Relaxed structures from a DFT study of these cases:
- the Ti-Ti pair (Ti on Al's site) in Al (Fm-3m); 108-site supercell
- Ti on Al's site in Al (Fm-3m); 108-site supercell

They can include metastable forms, forms that only their symmetry keeps from distorting, and reference structures, such as a clean host or a free molecule. Many lattices were held, and may come from another functional. Learned potentials proposed many of the starting structures, and made any amorphous part.

A supercell with Ti in place of Al and Ti in place of Al (106 Al and 2 Ti atoms), relaxed in r2SCAN:
108
Lattice="0 0 11.9621 11.9621 0 0 0 11.9621 0" pbc="T T T"
Al 3.984 0 0
Al 11.957 0.014 0
Al 1.997 1.993 0
Al 5.986 1.98 0
Ti 9.982 2.007 0
Al 3.989 3.988 0
Al 7.988 3.982 0
Al 11.955 3.981 0
Al 1.995 5.983 0
Al 5.981 5.98 0
Al 9.968 5.985 0
Al 0.001 7.976 0
Al 3.986 7.973 0
Al 7.975 7.971 0
Al 1.992 9.968 0
Al 5.988 9.975 0
Al 9.955 9.973 0
Ti 7.962 11.949 0
Al 1.99 0.008 1.987
Al 5.991 0.002 1.989
Al 9.95 0.019 1.969
Al 3.992 1.986 1.987
Al 7.993 1.975 1.969
Al 11.952 1.992 1.989
Al 1.993 3.983 1.991
Al 5.992 3.976 1.983
Al 9.967 3.977 1.989
Al 3.984 5.985 1.998
Al 7.983 5.977 1.987
Al 11.957 5.98 1.991
Al 1.997 7.971 1.998
Al 5.986 7.976 1.991
Al 9.96 7.979 1.987
Al 3.989 9.973 1.991
Al 7.976 9.978 1.989
Al 11.951 9.979 1.983
Al 7.981 0.006 3.997
Al 11.954 0.009 3.988
Al 1.995 1.995 3.99
Al 5.989 1.985 3.988
Al 9.962 1.988 3.997
Al 3.987 3.987 3.991
Al 7.984 3.979 3.988
Al 11.96 3.985 3.993
Al 1.994 5.982 3.99
Al 5.982 5.982 3.991
Al 9.97 5.982 3.99
Al -0.001 7.974 3.991
Al 3.987 7.974 3.99
Al 7.973 7.973 3.99
Al 1.994 9.969 3.991
Al 5.984 9.971 3.993
Al 9.959 9.977 3.988
Al 3.986 11.96 3.99
Al 1.994 0.001 5.981
Al 9.966 0.002 5.981
Al 3.987 1.993 5.981
Al 7.977 1.991 5.981
Al 11.961 1.996 5.981
Al 1.999 3.991 5.981
Al 5.98 3.988 5.981
Al 9.971 3.986 5.981
Al 0.004 5.987 5.981
Al 3.988 5.98 5.981
Al 7.976 5.981 5.981
Al 1.993 7.975 5.981
Al 5.977 7.969 5.981
Al 9.968 7.975 5.981
Al 0.001 9.968 5.981
Al 3.982 9.965 5.981
Al 7.972 9.97 5.981
Al 5.983 11.959 5.981
Al 7.981 0.006 7.965
Al 11.954 0.009 7.974
Al 1.995 1.995 7.973
Al 5.989 1.985 7.974
Al 9.962 1.988 7.965
Al 3.987 3.987 7.971
Al 7.984 3.979 7.974
Al 11.96 3.985 7.969
Al 1.994 5.982 7.973
Al 5.982 5.982 7.971
Al 9.97 5.982 7.973
Al -0.001 7.974 7.971
Al 3.987 7.974 7.973
Al 7.973 7.973 7.973
Al 1.994 9.969 7.971
Al 5.984 9.971 7.969
Al 9.959 9.977 7.974
Al 3.986 11.96 7.973
Al 1.99 0.008 9.975
Al 5.991 0.002 9.973
Al 9.95 0.019 9.993
Al 3.992 1.986 9.975
Al 7.993 1.975 9.993
Al 11.952 1.992 9.973
Al 1.993 3.983 9.971
Al 5.992 3.976 9.979
Al 9.967 3.977 9.973
Al 3.984 5.985 9.964
Al 7.983 5.977 9.975
Al 11.957 5.98 9.971
Al 1.997 7.971 9.964
Al 5.986 7.976 9.971
Al 9.96 7.979 9.975
Al 3.989 9.973 9.971
Al 7.976 9.978 9.973
Al 11.951 9.979 9.979

A supercell with Ti in place of Al and Ti in place of Al (106 Al and 2 Ti atoms), relaxed in r2SCAN:
108
Lattice="0 0 11.9621 11.9621 0 0 0 11.9621 0" pbc="T T T"
Al 0.023 0.001 0
Al 3.965 0.001 0
Al 1.994 1.998 0
Al 6.001 1.961 0
Al 9.948 1.961 0
Al 0.002 3.987 0
Al 3.986 3.987 0
Al 7.975 3.987 0
Al 1.994 5.977 0
Al 6.001 6.014 0
Al 9.948 6.014 0
Al 0.023 7.974 0
Al 3.965 7.974 0
Ti 7.975 8.042 0
Al 1.994 9.968 0
Al 5.962 9.968 0
Al 9.988 9.968 0
Ti 7.975 11.895 0
Al 1.994 0.004 1.994
Al 3.989 1.985 1.985
Al 7.975 1.961 1.974
Al 11.96 1.985 1.985
Al 1.994 3.987 2
Al 6.002 3.987 1.973
Al 9.947 3.987 1.973
Al 3.989 5.99 1.985
Al 7.975 6.014 1.974
Al 11.96 5.99 1.985
Al 1.994 7.97 1.994
Al 5.992 7.985 1.983
Al 9.957 7.985 1.983
Al 0.007 9.968 1.984
Al 3.98 9.968 1.984
Al 7.975 9.968 2.013
Al 5.992 11.952 1.983
Al 9.957 11.952 1.983
Al 0.004 0.001 3.991
Al 3.984 0.001 3.991
Al 7.975 0.001 4.01
Al 1.994 1.996 3.99
Al 5.99 1.985 3.985
Al 9.96 1.985 3.985
Al -0.001 3.987 3.987
Al 3.988 3.987 3.987
Al 7.975 3.987 3.989
Al 1.994 5.978 3.99
Al 5.99 5.99 3.985
Al 9.96 5.99 3.985
Al 0.004 7.974 3.991
Al 3.984 7.974 3.991
Al 7.975 7.974 4.01
Al 1.994 9.968 3.995
Al 5.991 9.968 3.995
Al 9.959 9.968 3.995
Al 5.98 0.004 5.981
Al 9.969 0.004 5.981
Al 0.003 1.996 5.981
Al 3.985 1.996 5.981
Al 7.975 1.998 5.981
Al 1.994 3.987 5.981
Al 5.975 3.987 5.981
Al 9.974 3.987 5.981
Al 0.003 5.978 5.981
Al 3.985 5.978 5.981
Al 7.975 5.977 5.981
Al 1.994 7.976 5.981
Al 5.98 7.97 5.981
Al 9.969 7.97 5.981
Al 0.008 9.968 5.981
Al 3.98 9.968 5.981
Al 7.975 9.968 5.981
Al 1.994 11.961 5.981
Al 0.004 0.001 7.971
Al 3.984 0.001 7.971
Al 7.975 0.001 7.952
Al 1.994 1.996 7.972
Al 5.99 1.985 7.977
Al 9.96 1.985 7.977
Al -0.001 3.987 7.976
Al 3.988 3.987 7.976
Al 7.975 3.987 7.973
Al 1.994 5.978 7.972
Al 5.99 5.99 7.977
Al 9.96 5.99 7.977
Al 0.004 7.974 7.971
Al 3.984 7.974 7.971
Al 7.975 7.974 7.952
Al 1.994 9.968 7.967
Al 5.991 9.968 7.967
Al 9.959 9.968 7.967
Al 7.975 9.968 9.949
Al 1.994 0.004 9.968
Al 3.989 1.985 9.977
Al 7.975 1.961 9.988
Al 11.96 1.985 9.977
Al 1.994 3.987 9.963
Al 6.002 3.987 9.989
Al 9.947 3.987 9.989
Al 3.989 5.99 9.977
Al 7.975 6.014 9.988
Al 11.96 5.99 9.977
Al 1.994 7.97 9.968
Al 5.992 7.985 9.979
Al 9.957 7.985 9.979
Al 0.007 9.968 9.978
Al 3.98 9.968 9.978
Al 5.992 11.952 9.979
Al 9.957 11.952 9.979

A supercell with Ti in place of Al and Ti in place of Al (106 Al and 2 Ti atoms), relaxed in r2SCAN:
108
Lattice="0 0 11.9621 11.9621 0 0 0 11.9621 0" pbc="T T T"
Al 5.993 1.979 0
Al 5.984 5.98 0.004
Al 3.987 7.973 0
Al 7.973 7.965 0.004
Al 5.981 9.972 0.007
Ti 7.946 11.945 0.017
Al 1.982 0.009 1.983
Al 9.957 0.008 1.97
Al 3.987 1.987 1.984
Al 7.973 1.973 1.977
Al 11.958 1.987 1.988
Al 1.985 3.981 1.99
Al 5.99 3.983 1.987
Al 9.968 3.969 1.976
Al 0 5.978 1.992
Al 3.986 5.982 1.995
Al 7.974 5.976 1.992
Al 1.994 7.974 1.996
Al 5.985 7.974 1.989
Al 9.958 7.977 1.987
Al 3.987 9.974 1.988
Al 7.969 9.971 1.991
Al 11.958 9.981 1.981
Al 5.981 11.956 1.991
Al -0.001 0.007 3.983
Al 3.987 0 3.989
Al 1.991 1.997 3.986
Al 5.99 1.983 3.985
Al 9.964 1.982 3.981
Al 0.001 3.986 3.982
Al 3.989 3.988 3.988
Al 7.975 3.986 3.984
Al 1.997 5.985 3.985
Al 5.978 5.979 3.991
Al 9.968 5.983 3.989
Al 0.001 7.976 3.986
Al 3.988 7.975 3.988
Al 7.972 7.972 3.99
Al 1.994 9.966 3.988
Al 5.985 9.973 3.988
Al 9.958 9.975 3.985
Al 7.973 11.958 3.997
Al 1.985 0.011 5.984
Al 9.973 0.012 5.988
Al 0.002 1.997 5.971
Al 3.988 1.994 5.979
Al 7.976 1.987 5.986
Al 1.989 3.983 5.98
Al 5.981 3.99 5.98
Al 9.979 3.981 5.983
Al 0.002 5.983 5.979
Al 3.987 5.981 5.981
Al 7.974 5.98 5.982
Al 1.997 7.977 5.977
Al 5.978 7.971 5.983
Al 9.968 7.973 5.979
Al 0 9.97 5.985
Al 3.986 9.967 5.98
Al 7.974 9.97 5.986
Al 5.984 11.958 5.982
Al 0.002 0.021 7.992
Al 3.988 0.007 7.984
Al 7.979 0.006 7.981
Al 1.994 2 7.978
Al 5.992 1.984 7.985
Al 9.98 1.986 7.998
Al 0.006 3.985 7.978
Al 3.987 3.982 7.98
Al 7.979 3.975 7.987
Al 1.989 5.982 7.979
Al 5.981 5.982 7.972
Al 9.979 5.979 7.981
Al 0.001 7.98 7.976
Al 3.989 7.974 7.974
Al 7.975 7.978 7.977
Al 1.985 9.973 7.981
Al 5.99 9.975 7.979
Al 9.968 9.987 7.993
Al 1.982 0.015 9.969
Al 5.993 0 9.983
Al 9.968 0.028 9.997
Ti 0.029 2.011 9.951
Al 4.003 1.989 9.973
Al 7.963 1.971 9.991
Al 1.994 3.984 9.962
Al 5.992 3.977 9.978
Al 9.98 3.964 9.976
Al 0.002 5.991 9.965
Al 3.988 5.983 9.969
Al 7.976 5.977 9.975
Al 1.991 7.976 9.965
Al 5.99 7.977 9.98
Al 9.964 7.981 9.98
Al 3.987 9.978 9.976
Al 7.973 9.985 9.989
Al 11.958 9.974 9.975
Al 0.012 0.023 11.939
Al 1.982 1.993 11.947
Al 9.968 1.965 11.934
Al 0.002 3.97 11.941
Al 3.972 0.005 11.957
Al 3.988 3.978 11.955
Al 7.979 3.981 11.956
Al 1.985 5.979 11.951
Al 9.973 5.975 11.95
Al -0.001 7.979 11.955
Al 1.982 9.979 11.953
Al 9.957 9.992 11.954
